Relaxed structures from a DFT study of the etch step (*O)SiF3 + H2O(g) → *OH + SiF3(OH)(g) (H2O breaking the last Si-O back bond; once the site has reacted with 2 HF) on α-cristobalite SiO2(101) with 4.9 F per nm²

They can include metastable forms, forms that only their symmetry keeps from distorting, and reference structures, such as a clean host or a free molecule. Many lattices were held, and may come from another functional. Learned potentials proposed many of the starting structures, and made any amorphous part.

A slab (10 F, 12 H, 57 O and 32 Si atoms), relaxed in r2SCAN+rVV10 with the first 40 atoms held:
111
Lattice="12.8567 0 0 -2.0524 12.6918 0 0 0 25" pbc="T T F"
H 7.08 2.814 6
H 3.353 5.987 6
H -0.375 9.16 6
H 8.755 12.333 6
H 1.73 0.184 6.474
H 10.859 3.357 6.474
H 7.132 6.53 6.474
H 3.405 9.703 6.474
O 5.86 1.102 7.332
O 2.133 4.275 7.332
O 11.262 7.448 7.332
O 7.535 10.621 7.332
Si 6.589 2.542 7.355
Si 2.862 5.715 7.355
Si -0.866 8.888 7.355
Si 8.264 12.061 7.355
Si 2.254 0.295 7.843
O 9.267 0.518 7.774
Si 11.383 3.467 7.843
O 5.539 3.691 7.774
Si 7.656 6.64 7.843
O 1.812 6.864 7.774
Si 3.929 9.813 7.843
O 10.941 10.037 7.774
O 0 2.816 7.898
O 9.129 5.989 7.898
O 5.402 9.162 7.898
O 1.675 12.335 7.898
Si 5.232 0.017 8.345
O 2.383 1.84 8.29
Si 1.505 3.19 8.345
O 11.512 5.013 8.29
Si 10.634 6.363 8.345
O 7.785 8.186 8.29
Si 6.907 9.536 8.345
O 4.058 11.358 8.29
O 7.806 2.577 8.414
O 4.078 5.75 8.414
O 0.351 8.923 8.414
O 9.481 12.096 8.414
Si 5.377 4.891 8.846
Si 1.65 8.065 8.843
Si 10.779 11.238 8.844
Si 9.099 1.714 8.852
O 10.407 2.67 8.868
O 6.681 5.846 8.868
O 2.955 9.022 8.872
O -0.774 12.196 8.868
O 5.257 0.649 9.831
O 1.555 3.853 9.819
O 10.667 7.002 9.83
O 6.926 10.178 9.829
O 8.887 1.107 10.337
O 5.172 4.294 10.333
O 1.461 7.469 10.332
O 10.596 10.627 10.324
O 5.776 8.283 11.231
Si 4.736 0.369 11.333
Si 1.104 3.586 11.342
O 9.485 5.249 11.348
Si 10.16 6.711 11.337
Si 6.376 9.79 11.296
O 1.973 11.6 11.321
O 0.478 2.105 11.397
O 11.16 0.664 11.597
O 7.359 3.774 11.73
O 5.162 10.786 11.743
Si 9.657 1.242 11.75
O 3.641 1.48 11.757
Si 5.87 4.372 11.791
O 0.024 4.696 11.79
O 3.583 6.937 11.835
Si 2.119 7.615 11.801
O 9.092 7.839 11.776
Si -1.631 10.757 11.808
O -0.159 10.077 11.855
H 4.314 10.336 11.863
Si 12.6 0.962 12.248
O 9.75 2.789 12.208
O 2.298 9.182 12.198
O -1.435 12.306 12.229
O 2.372 3.699 12.338
Si 8.834 4.107 12.287
O 5.958 5.9 12.307
Si 5.103 7.251 12.269
O 7.596 9.906 12.338
Si 1.337 10.483 12.289
H 4.633 12.556 12.302
O 5.936 0.478 12.409
O 11.41 6.788 12.358
Si 3.573 2.723 12.784
O 4.967 3.522 12.821
Si -0.161 5.935 12.811
O 1.149 6.874 12.847
Si 8.906 9.082 12.797
O 10.225 10.005 12.816
O 8.897 0.346 12.856
F 12.43 1.453 13.735
F 5.111 7.916 13.697
H 6.604 1.707 13.765
F 8.802 4.671 13.755
F 1.343 11.018 13.768
O 7.355 2.098 14.237
F 3.302 2.193 14.237
F 8.68 8.529 14.246
F -0.387 5.39 14.263
Si 9.079 0.036 14.429
F 8.136 11.609 14.549
F 5.714 12.104 15.01
H 7.001 2.466 15.052
F 9.643 1.217 15.287

A slab (10 F, 12 H, 57 O and 32 Si atoms), relaxed in r2SCAN+rVV10 with the first 40 atoms held:
111
Lattice="12.8567 0 0 -2.0524 12.6918 0 0 0 25" pbc="T T F"
H 7.08 2.814 6
H 3.353 5.987 6
H -0.375 9.16 6
H 8.755 12.333 6
H 1.73 0.184 6.474
H 10.859 3.357 6.474
H 7.132 6.53 6.474
H 3.405 9.703 6.474
O 5.86 1.102 7.332
O 2.133 4.275 7.332
O 11.262 7.448 7.332
O 7.535 10.621 7.332
Si 6.589 2.542 7.355
Si 2.862 5.715 7.355
Si -0.866 8.888 7.355
Si 8.264 12.061 7.355
Si 2.254 0.295 7.843
O 9.267 0.518 7.774
Si 11.383 3.467 7.843
O 5.539 3.691 7.774
Si 7.656 6.64 7.843
O 1.812 6.864 7.774
Si 3.929 9.813 7.843
O 10.941 10.037 7.774
O 0 2.816 7.898
O 9.129 5.989 7.898
O 5.402 9.162 7.898
O 1.675 12.335 7.898
Si 5.232 0.017 8.345
O 2.383 1.84 8.29
Si 1.505 3.19 8.345
O 11.512 5.013 8.29
Si 10.634 6.363 8.345
O 7.785 8.186 8.29
Si 6.907 9.536 8.345
O 4.058 11.358 8.29
O 7.806 2.577 8.414
O 4.078 5.75 8.414
O 0.351 8.923 8.414
O 9.481 12.096 8.414
Si 5.378 4.891 8.846
Si 1.65 8.065 8.844
Si 10.779 11.237 8.848
Si 9.1 1.713 8.853
O 10.407 2.669 8.867
O 6.682 5.846 8.867
O 2.954 9.02 8.867
O -0.774 12.194 8.867
O 5.245 0.661 9.824
O 1.561 3.838 9.826
O 10.686 7.01 9.825
O 6.899 10.194 9.825
O 8.89 1.114 10.343
O 5.191 4.289 10.334
O 1.456 7.468 10.33
O 10.592 10.64 10.335
O 5.808 8.283 11.219
Si 4.684 0.344 11.301
O 0.384 2.087 11.337
Si 1.055 3.55 11.329
O 9.401 5.311 11.308
Si 10.16 6.734 11.325
Si 6.403 9.793 11.305
O 1.924 11.584 11.262
O 11.091 0.629 11.717
Si 9.621 1.292 11.777
O 3.606 1.45 11.766
O 7.333 3.75 11.824
Si 5.846 4.374 11.811
O -0.018 4.669 11.762
O 3.582 6.952 11.826
Si 2.105 7.604 11.805
O 9.124 7.881 11.765
Si -1.639 10.778 11.822
O 5.242 10.821 11.806
O -0.176 10.09 11.878
O 9.789 2.864 12.129
H 4.669 12.659 12.058
O 2.241 9.154 12.242
O -1.453 12.327 12.241
Si 12.561 0.968 12.273
Si 8.833 4.148 12.261
O 5.938 5.904 12.315
Si 5.101 7.272 12.254
Si 1.333 10.481 12.278
O 5.918 0.434 12.354
O 2.295 3.63 12.367
O 11.394 6.754 12.365
O 7.615 9.89 12.358
Si 3.535 2.696 12.79
O 4.91 3.525 12.813
Si -0.173 5.896 12.801
O 1.148 6.814 12.832
Si 8.93 9.092 12.819
O 10.234 10.03 12.848
H 5.119 10.779 12.768
O 8.725 0.594 12.909
F 12.49 1.526 13.743
F 5.117 7.954 13.677
F 1.382 11.084 13.734
F 8.843 4.658 13.75
H 6.447 0.986 13.893
F 3.313 2.146 14.247
F -0.395 5.338 14.249
F 8.714 8.51 14.258
F 8.123 11.884 14.329
Si 6.734 12.69 14.43
O 7.089 1.164 14.617
F 5.734 11.448 14.581
H 6.632 1.103 15.463
F 9.148 0.807 15.743

A slab (10 F, 12 H, 57 O and 32 Si atoms), relaxed in r2SCAN+rVV10 with the first 40 atoms held:
111
Lattice="12.8567 0 0 -2.0524 12.6918 0 0 0 25" pbc="T T F"
H 7.08 2.814 6
H 3.353 5.987 6
H -0.375 9.16 6
H 8.755 12.333 6
H 1.73 0.184 6.474
H 10.859 3.357 6.474
H 7.132 6.53 6.474
H 3.405 9.703 6.474
O 5.86 1.102 7.332
O 2.133 4.275 7.332
O 11.262 7.448 7.332
O 7.535 10.621 7.332
Si 6.589 2.542 7.355
Si 2.862 5.715 7.355
Si -0.866 8.888 7.355
Si 8.264 12.061 7.355
Si 2.254 0.295 7.843
O 9.267 0.518 7.774
Si 11.383 3.467 7.843
O 5.539 3.691 7.774
Si 7.656 6.64 7.843
O 1.812 6.864 7.774
Si 3.929 9.813 7.843
O 10.941 10.037 7.774
O 0 2.816 7.898
O 9.129 5.989 7.898
O 5.402 9.162 7.898
O 1.675 12.335 7.898
Si 5.232 0.017 8.345
O 2.383 1.84 8.29
Si 1.505 3.19 8.345
O 11.512 5.013 8.29
Si 10.634 6.363 8.345
O 7.785 8.186 8.29
Si 6.907 9.536 8.345
O 4.058 11.358 8.29
O 7.806 2.577 8.414
O 4.078 5.75 8.414
O 0.351 8.923 8.414
O 9.481 12.096 8.414
Si 9.103 1.718 8.846
Si 5.377 4.892 8.844
Si 1.651 8.066 8.845
Si 10.779 11.238 8.845
O 10.407 2.675 8.867
O 6.683 5.844 8.868
O 2.955 9.018 8.867
O -0.773 12.193 8.866
O 5.261 0.641 9.839
O 1.529 3.824 9.832
O 10.653 6.999 9.832
O 6.942 10.162 9.831
O 8.905 1.129 10.335
O 5.17 4.287 10.325
O 1.45 7.482 10.336
O 10.581 10.646 10.331
Si 4.645 0.394 11.309
O 0.175 2.153 11.314
Si 0.944 3.574 11.314
O 9.286 5.361 11.336
Si 10.074 6.774 11.321
O 5.731 8.327 11.281
Si 6.321 9.844 11.285
O 1.877 11.634 11.324
O 5.132 10.904 11.541
O 3.519 1.517 11.636
O -0.089 4.752 11.698
O 9.057 7.964 11.705
Si 9.505 1.331 11.818
Si 5.762 4.39 11.825
Si 2.049 7.644 11.83
Si -1.701 10.83 11.831
O 10.955 0.634 11.945
O 7.245 3.751 11.894
O 3.52 6.985 11.911
O -0.242 10.147 11.952
O 9.695 2.9 12.183
O -1.53 12.392 12.21
H 6.718 0.464 12.291
Si 12.473 1.023 12.314
Si 8.742 4.194 12.298
O 5.886 5.924 12.304
Si 5.05 7.294 12.307
O 2.177 9.198 12.255
Si 1.278 10.53 12.328
O 2.144 3.599 12.397
O 11.289 6.791 12.385
O 7.498 9.962 12.392
H 4.651 10.804 12.374
O 5.759 0.554 12.474
Si 3.431 2.691 12.743
O 8.419 0.615 12.785
O 4.767 3.583 12.799
Si -0.258 5.941 12.778
O 1.049 6.877 12.835
Si 8.835 9.15 12.783
O 10.12 10.12 12.838
H 8.413 0.732 13.743
F 12.541 1.576 13.788
F 8.771 4.709 13.786
F 5.109 7.91 13.757
F 1.332 11.11 13.794
F 3.243 2.054 14.167
F -0.467 5.333 14.209
F 8.649 8.53 14.213
F 4.18 10.549 14.174
H 6.099 0.537 14.331
O 6.709 0.276 15.046
Si 4.775 11.404 15.37
F 6.291 11.033 15.515
F 4.034 10.968 16.672

A slab (10 F, 12 H, 57 O and 32 Si atoms), relaxed in r2SCAN+rVV10 with the first 40 atoms held:
111
Lattice="12.8567 0 0 -2.0524 12.6918 0 0 0 25" pbc="T T F"
H 7.08 2.814 6
H 3.353 5.987 6
H -0.375 9.16 6
H 8.755 12.333 6
H 1.73 0.184 6.474
H 10.859 3.357 6.474
H 7.132 6.53 6.474
H 3.405 9.703 6.474
O 5.86 1.102 7.332
O 2.133 4.275 7.332
O 11.262 7.448 7.332
O 7.535 10.621 7.332
Si 6.589 2.542 7.355
Si 2.862 5.715 7.355
Si -0.866 8.888 7.355
Si 8.264 12.061 7.355
Si 2.254 0.295 7.843
O 9.267 0.518 7.774
Si 11.383 3.467 7.843
O 5.539 3.691 7.774
Si 7.656 6.64 7.843
O 1.812 6.864 7.774
Si 3.929 9.813 7.843
O 10.941 10.037 7.774
O 0 2.816 7.898
O 9.129 5.989 7.898
O 5.402 9.162 7.898
O 1.675 12.335 7.898
Si 5.232 0.017 8.345
O 2.383 1.84 8.29
Si 1.505 3.19 8.345
O 11.512 5.013 8.29
Si 10.634 6.363 8.345
O 7.785 8.186 8.29
Si 6.907 9.536 8.345
O 4.058 11.358 8.29
O 7.806 2.577 8.414
O 4.078 5.75 8.414
O 0.351 8.923 8.414
O 9.481 12.096 8.414
Si 9.098 1.713 8.849
Si 5.376 4.893 8.841
Si 1.652 8.066 8.845
Si 10.78 11.239 8.844
O 10.406 2.67 8.871
O 6.685 5.84 8.869
O 2.954 9.02 8.866
O -0.776 12.198 8.868
O 5.257 0.657 9.829
O 1.552 3.853 9.819
O 10.657 6.986 9.838
O 6.969 10.188 9.817
O 8.88 1.109 10.339
O 5.16 4.302 10.331
O 1.465 7.465 10.331
O 10.597 10.641 10.33
O 5.856 8.311 11.236
Si 4.775 0.367 11.343
Si 1.089 3.573 11.335
Si 6.39 9.844 11.29
O 1.974 11.627 11.335
O 0.482 2.084 11.383
O 9.503 5.234 11.394
Si 10.168 6.706 11.35
O 11.148 0.672 11.61
O 7.333 3.782 11.744
O 5.127 10.725 11.687
Si 9.64 1.224 11.754
O 3.699 1.503 11.783
Si 5.856 4.422 11.783
O -0.01 4.661 11.788
O 3.615 6.977 11.809
Si 2.131 7.615 11.799
O 9.088 7.82 11.793
O -0.137 10.11 11.843
Si -1.614 10.756 11.809
H 5.058 11.65 11.98
O 2.252 9.159 12.242
O 6.054 0.358 12.323
Si 12.593 0.964 12.254
O 9.684 2.753 12.269
O 2.352 3.694 12.339
Si 8.809 4.102 12.301
O 5.973 5.942 12.291
Si 5.127 7.311 12.257
O 7.641 9.966 12.328
Si 1.364 10.495 12.298
O -1.459 12.302 12.264
O 11.432 6.792 12.354
Si 3.574 2.752 12.786
O 4.948 3.596 12.84
Si -0.15 5.916 12.801
O 1.188 6.805 12.828
Si 8.918 9.088 12.784
O 10.265 9.967 12.813
O 8.901 0.286 12.854
H 6.258 0.992 13.05
F 12.422 1.494 13.729
F 5.134 7.934 13.703
F 8.735 4.623 13.786
F 1.349 11.045 13.775
F 8.661 8.567 14.244
O 6.788 2.06 14.256
F 3.333 2.239 14.254
F -0.392 5.376 14.255
Si 7.098 12.325 14.292
F 8.559 11.779 14.443
H 6.144 2.746 14.463
F 6.057 11.196 14.564
H 7.231 1.825 15.079
F 8.947 0.721 15.417

A slab (10 F, 12 H, 57 O and 32 Si atoms), relaxed in r2SCAN+rVV10 with the first 40 atoms held:
111
Lattice="12.8567 0 0 -2.0524 12.6918 0 0 0 25" pbc="T T F"
H 7.08 2.814 6
H 3.353 5.987 6
H -0.375 9.16 6
H 8.755 12.333 6
H 1.73 0.184 6.474
H 10.859 3.357 6.474
H 7.132 6.53 6.474
H 3.405 9.703 6.474
O 5.86 1.102 7.332
O 2.133 4.275 7.332
O 11.262 7.448 7.332
O 7.535 10.621 7.332
Si 6.589 2.542 7.355
Si 2.862 5.715 7.355
Si -0.866 8.888 7.355
Si 8.264 12.061 7.355
Si 2.254 0.295 7.843
O 9.267 0.518 7.774
Si 11.383 3.467 7.843
O 5.539 3.691 7.774
Si 7.656 6.64 7.843
O 1.812 6.864 7.774
Si 3.929 9.813 7.843
O 10.941 10.037 7.774
O 0 2.816 7.898
O 9.129 5.989 7.898
O 5.402 9.162 7.898
O 1.675 12.335 7.898
Si 5.232 0.017 8.345
O 2.383 1.84 8.29
Si 1.505 3.19 8.345
O 11.512 5.013 8.29
Si 10.634 6.363 8.345
O 7.785 8.186 8.29
Si 6.907 9.536 8.345
O 4.058 11.358 8.29
O 7.806 2.577 8.414
O 4.078 5.75 8.414
O 0.351 8.923 8.414
O 9.481 12.096 8.414
Si 5.377 4.892 8.847
Si 1.651 8.067 8.844
Si 10.78 11.238 8.843
Si 9.102 1.712 8.853
O 10.406 2.671 8.865
O 6.683 5.845 8.867
O 2.956 9.018 8.867
O -0.775 12.195 8.867
O 5.247 0.661 9.826
O 1.548 3.852 9.818
O 10.663 7.008 9.828
O 6.929 10.172 9.827
O 8.922 1.101 10.345
O 5.175 4.304 10.336
O 1.445 7.482 10.334
O 10.582 10.642 10.328
Si 4.648 0.43 11.309
O 0.197 2.193 11.292
Si 0.963 3.616 11.299
Si 10.07 6.832 11.316
O 5.744 8.366 11.304
Si 6.332 9.882 11.296
O 1.87 11.672 11.329
O 9.216 5.461 11.354
O 3.518 1.552 11.642
O 5.162 10.956 11.583
O -0.081 4.79 11.668
O 9.095 8.059 11.679
Si 9.557 1.38 11.808
Si 5.751 4.423 11.843
Si 2.051 7.663 11.823
Si -1.673 10.848 11.815
O 7.235 3.784 11.927
O 3.522 7.003 11.897
O -0.224 10.15 11.934
O 11.003 0.682 11.961
O 9.716 2.975 12.001
O -1.476 12.418 12.148
H 6.712 0.531 12.19
O 2.193 9.218 12.229
Si 12.535 1.045 12.285
Si 8.744 4.226 12.259
O 5.881 5.961 12.317
Si 5.043 7.331 12.315
Si 1.293 10.549 12.321
O 5.782 0.612 12.438
O 2.151 3.645 12.39
O 11.281 6.811 12.386
O 7.524 10.031 12.388
H 4.903 11.053 12.511
Si 3.428 2.722 12.753
O 4.756 3.625 12.819
Si -0.256 5.967 12.759
O 1.046 6.907 12.835
Si 8.861 9.221 12.779
O 8.547 0.722 12.893
O 10.144 10.19 12.855
F -0.168 1.579 13.769
F 8.86 4.642 13.782
F 5.07 7.958 13.761
F 1.34 11.095 13.796
F 3.197 2.098 14.173
F -0.473 5.322 14.178
F 8.666 8.57 14.194
F 5.484 11.533 14.27
Si 8.514 0.088 14.376
O 10.15 2.154 14.797
F 7.835 12.175 14.82
H 11.106 2.131 14.91
H 9.871 3.05 15.011
F 7.835 1.014 15.432

A slab (10 F, 12 H, 57 O and 32 Si atoms), relaxed in r2SCAN+rVV10 with the first 40 atoms held:
111
Lattice="12.8567 0 0 -2.0524 12.6918 0 0 0 25" pbc="T T F"
H 7.08 2.814 6
H 3.353 5.987 6
H -0.375 9.16 6
H 8.755 12.333 6
H 1.73 0.184 6.474
H 10.859 3.357 6.474
H 7.132 6.53 6.474
H 3.405 9.703 6.474
O 5.86 1.102 7.332
O 2.133 4.275 7.332
O 11.262 7.448 7.332
O 7.535 10.621 7.332
Si 6.589 2.542 7.355
Si 2.862 5.715 7.355
Si -0.866 8.888 7.355
Si 8.264 12.061 7.355
Si 2.254 0.295 7.843
O 9.267 0.518 7.774
Si 11.383 3.467 7.843
O 5.539 3.691 7.774
Si 7.656 6.64 7.843
O 1.812 6.864 7.774
Si 3.929 9.813 7.843
O 10.941 10.037 7.774
O 0 2.816 7.898
O 9.129 5.989 7.898
O 5.402 9.162 7.898
O 1.675 12.335 7.898
Si 5.232 0.017 8.345
O 2.383 1.84 8.29
Si 1.505 3.19 8.345
O 11.512 5.013 8.29
Si 10.634 6.363 8.345
O 7.785 8.186 8.29
Si 6.907 9.536 8.345
O 4.058 11.358 8.29
O 7.806 2.577 8.414
O 4.078 5.75 8.414
O 0.351 8.923 8.414
O 9.481 12.096 8.414
Si 5.377 4.889 8.848
Si 1.651 8.066 8.841
Si 10.78 11.24 8.843
Si 9.1 1.714 8.855
O 10.406 2.671 8.867
O 6.681 5.846 8.867
O 2.957 9.021 8.873
O -0.773 12.193 8.868
O 5.242 0.666 9.82
O 1.55 3.834 9.828
O 10.668 7.015 9.826
O 6.932 10.165 9.834
O 8.904 1.117 10.348
O 5.174 4.291 10.333
O 1.459 7.467 10.327
O 10.584 10.641 10.327
Si 4.739 0.348 11.322
O 0.371 2.062 11.322
Si 1.05 3.525 11.331
O 9.411 5.278 11.291
Si 10.138 6.72 11.322
O 5.798 8.274 11.266
Si 6.395 9.783 11.306
O 1.987 11.572 11.277
O 5.171 10.775 11.731
O 11.077 0.637 11.764
Si 9.605 1.284 11.795
O 3.634 1.432 11.782
O 7.318 3.743 11.797
Si 5.827 4.356 11.813
O -0.013 4.658 11.774
O 3.579 6.935 11.836
Si 2.108 7.599 11.801
O 9.072 7.841 11.775
O -0.153 10.094 11.829
Si -1.628 10.763 11.804
H 4.345 10.316 11.937
O 9.739 2.844 12.209
O 2.281 9.162 12.217
H 4.621 12.462 12.166
Si 12.56 0.96 12.297
Si 8.803 4.151 12.263
O 5.942 5.885 12.325
Si 5.096 7.242 12.287
O 7.618 9.932 12.344
Si 1.344 10.482 12.267
O -1.469 12.304 12.26
O 5.966 0.414 12.359
O 2.291 3.597 12.363
O 11.377 6.745 12.357
Si 3.534 2.672 12.809
O 4.892 3.529 12.822
Si -0.182 5.897 12.794
O 1.127 6.839 12.825
Si 8.915 9.089 12.795
O 10.278 9.944 12.81
O 8.713 0.521 12.907
F 12.559 1.59 13.74
F 8.794 4.712 13.734
F 5.09 7.906 13.716
F 1.35 11.039 13.739
F 3.278 2.144 14.263
F -0.401 5.358 14.251
F 8.693 8.551 14.253
Si 8.107 0.741 14.373
F 7.272 2.063 14.462
O 9.184 11.816 14.505
F 5.199 12.196 14.786
H 9.863 11.267 14.91
H 8.893 12.411 15.205
F 9.268 0.896 15.429

A slab (10 F, 12 H, 57 O and 32 Si atoms), relaxed in r2SCAN+rVV10 with the first 40 atoms held:
111
Lattice="12.8567 0 0 -2.0524 12.6918 0 0 0 25" pbc="T T F"
H 7.08 2.814 6
H 3.353 5.987 6
H -0.375 9.16 6
H 8.755 12.333 6
H 1.73 0.184 6.474
H 10.859 3.357 6.474
H 7.132 6.53 6.474
H 3.405 9.703 6.474
O 5.86 1.102 7.332
O 2.133 4.275 7.332
O 11.262 7.448 7.332
O 7.535 10.621 7.332
Si 6.589 2.542 7.355
Si 2.862 5.715 7.355
Si -0.866 8.888 7.355
Si 8.264 12.061 7.355
Si 2.254 0.295 7.843
O 9.267 0.518 7.774
Si 11.383 3.467 7.843
O 5.539 3.691 7.774
Si 7.656 6.64 7.843
O 1.812 6.864 7.774
Si 3.929 9.813 7.843
O 10.941 10.037 7.774
O 0 2.816 7.898
O 9.129 5.989 7.898
O 5.402 9.162 7.898
O 1.675 12.335 7.898
Si 5.232 0.017 8.345
O 2.383 1.84 8.29
Si 1.505 3.19 8.345
O 11.512 5.013 8.29
Si 10.634 6.363 8.345
O 7.785 8.186 8.29
Si 6.907 9.536 8.345
O 4.058 11.358 8.29
O 7.806 2.577 8.414
O 4.078 5.75 8.414
O 0.351 8.923 8.414
O 9.481 12.096 8.414
Si 9.101 1.717 8.848
Si 5.377 4.891 8.847
Si 1.651 8.066 8.843
Si 10.78 11.238 8.846
O 10.407 2.672 8.868
O 6.682 5.845 8.867
O 2.956 9.018 8.867
O -0.774 12.195 8.867
O 5.249 0.656 9.827
O 1.546 3.835 9.827
O 10.659 7.003 9.831
O 6.939 10.173 9.827
O 8.893 1.126 10.339
O 5.178 4.295 10.333
O 1.45 7.471 10.329
O 10.591 10.644 10.333
Si 4.677 0.389 11.314
O 0.275 2.127 11.321
Si 1.003 3.569 11.322
O 9.357 5.323 11.339
Si 10.114 6.751 11.328
O 5.796 8.303 11.255
Si 6.362 9.827 11.292
O 1.908 11.626 11.312
O 5.171 10.869 11.613
O 3.55 1.495 11.693
O -0.055 4.719 11.724
O 9.08 7.917 11.744
O 11.03 0.624 11.829
Si 9.565 1.296 11.796
Si 5.794 4.384 11.826
Si 2.083 7.628 11.809
Si -1.659 10.807 11.825
O 7.282 3.754 11.859
O 3.559 6.975 11.852
O -0.199 10.124 11.917
H 6.753 0.4 12.146
O 9.714 2.858 12.19
O 2.219 9.18 12.232
O -1.485 12.363 12.227
Si 12.526 1 12.292
Si 8.777 4.165 12.293
O 5.913 5.918 12.319
Si 5.081 7.288 12.276
Si 1.318 10.512 12.307
O 5.838 0.552 12.42
O 2.216 3.621 12.386
O 11.346 6.787 12.373
O 7.555 9.954 12.384
H 4.897 10.945 12.536
O 8.607 0.537 12.85
Si 3.478 2.692 12.774
O 4.825 3.569 12.815
Si -0.21 5.929 12.783
O 1.107 6.852 12.829
Si 8.88 9.13 12.793
O 10.177 10.08 12.837
F 5.102 7.95 13.71
F 12.518 1.554 13.766
F 8.791 4.69 13.777
F 1.373 11.064 13.782
F 3.253 2.104 14.213
F -0.429 5.348 14.224
F 8.67 8.551 14.239
F 5.407 11.565 14.338
Si 8.462 0.092 14.404
F 7.836 12.354 14.881
F 7.875 1.344 15.138
O 6.058 12.111 16.866
H 6.004 11.166 17.042
H 5.217 12.474 17.167

A slab (7 F, 11 H, 56 O and 31 Si atoms), relaxed in r2SCAN+rVV10 with the first 40 atoms held:
105
Lattice="12.8567 0 0 -2.0524 12.6918 0 0 0 25" pbc="T T F"
H 7.08 2.814 6
H 3.353 5.987 6
H -0.375 9.16 6
H 8.755 12.333 6
H 1.73 0.184 6.474
H 10.859 3.357 6.474
H 7.132 6.53 6.474
H 3.405 9.703 6.474
O 5.86 1.102 7.332
O 2.133 4.275 7.332
O 11.262 7.448 7.332
O 7.535 10.621 7.332
Si 6.589 2.542 7.355
Si 2.862 5.715 7.355
Si -0.866 8.888 7.355
Si 8.264 12.061 7.355
Si 2.254 0.295 7.843
O 9.267 0.518 7.774
Si 11.383 3.467 7.843
O 5.539 3.691 7.774
Si 7.656 6.64 7.843
O 1.812 6.864 7.774
Si 3.929 9.813 7.843
O 10.941 10.037 7.774
O 0 2.816 7.898
O 9.129 5.989 7.898
O 5.402 9.162 7.898
O 1.675 12.335 7.898
Si 5.232 0.017 8.345
O 2.383 1.84 8.29
Si 1.505 3.19 8.345
O 11.512 5.013 8.29
Si 10.634 6.363 8.345
O 7.785 8.186 8.29
Si 6.907 9.536 8.345
O 4.058 11.358 8.29
O 7.806 2.577 8.414
O 4.078 5.75 8.414
O 0.351 8.923 8.414
O 9.481 12.096 8.414
Si 9.105 1.719 8.844
Si 5.378 4.894 8.842
Si 1.65 8.066 8.842
Si 10.78 11.238 8.847
O 10.408 2.676 8.864
O 6.683 5.845 8.868
O 2.953 9.019 8.868
O -0.773 12.194 8.866
O 5.288 0.64 9.847
O 1.51 3.803 9.843
O 10.659 6.988 9.836
O 6.939 10.145 9.837
O 8.898 1.127 10.324
O 5.164 4.298 10.324
O 1.431 7.468 10.323
O 10.593 10.646 10.336
Si 4.573 0.419 11.269
O 0.064 2.168 11.31
Si 0.873 3.568 11.307
O 9.229 5.363 11.308
Si 10.04 6.763 11.308
O 5.615 8.401 11.27
Si 6.302 9.874 11.303
O 1.784 11.674 11.259
O 3.484 1.598 11.519
O -0.128 4.781 11.663
O 9.034 7.967 11.668
O 5.168 10.95 11.678
Si 9.425 1.329 11.84
Si 5.715 4.442 11.836
Si 2.005 7.653 11.822
Si -1.729 10.85 11.849
O 3.466 6.982 11.939
O 10.866 0.624 12.026
O 7.184 3.78 11.962
O -0.265 10.189 12.024
H 5.505 11.749 12.117
O 9.626 2.906 12.166
O 2.147 9.217 12.201
O -1.598 12.418 12.215
Si 12.389 1.039 12.335
Si 8.702 4.213 12.303
O 5.847 5.984 12.285
Si 4.99 7.347 12.31
Si 1.273 10.556 12.3
O 2.05 3.576 12.419
O 11.225 6.771 12.407
O 7.495 9.942 12.396
O 5.671 0.547 12.482
H 7.434 0.896 12.745
Si 3.378 2.713 12.691
O 8.364 0.613 12.83
O 4.682 3.649 12.786
Si -0.299 5.945 12.77
O 0.984 6.915 12.825
Si 8.827 9.13 12.772
O 10.101 10.112 12.842
H 5.37 0.219 13.34
F 1.465 11.172 13.745
F 12.514 1.612 13.796
F 8.782 4.758 13.778
F 5.058 7.955 13.761
F 3.254 1.972 14.076
F -0.469 5.305 14.192
F 8.655 8.479 14.189
